Relaxed structures from a DFT study of gaseous ClF3; name: chlorine trifluoride

They can include metastable forms and fragments. An ion may have rearranged or come apart. Learned potentials proposed many of the starting structures.

The neutral form of ClF3 (1 Cl and 3 F atoms, singlet), relaxed in ωB97X-D3(BJ):
4
pbc="F F F"
Cl 0.421 -0.118 -0.048
F 0.781 0.956 1.208
F -1.108 0.31 0.128
F -0.094 -1.147 -1.288

The cation of ClF3 (1 Cl and 3 F atoms, charge +1, doublet), relaxed in ωB97X-D3(BJ):
4
pbc="F F F"
Cl 0.169 -0.318 0.212
F 0.815 0.822 1.129
F -0.979 0.63 -0.188
F -0.006 -1.134 -1.153

The anion of ClF3 (1 Cl and 3 F atoms, charge -1, doublet), relaxed in ωB97X-D3(BJ):
4
pbc="F F F"
Cl 0.311 -0.266 0.331
F 0.983 1.269 0.976
F -0.965 0.826 -1.029
F -0.329 -1.829 -0.278
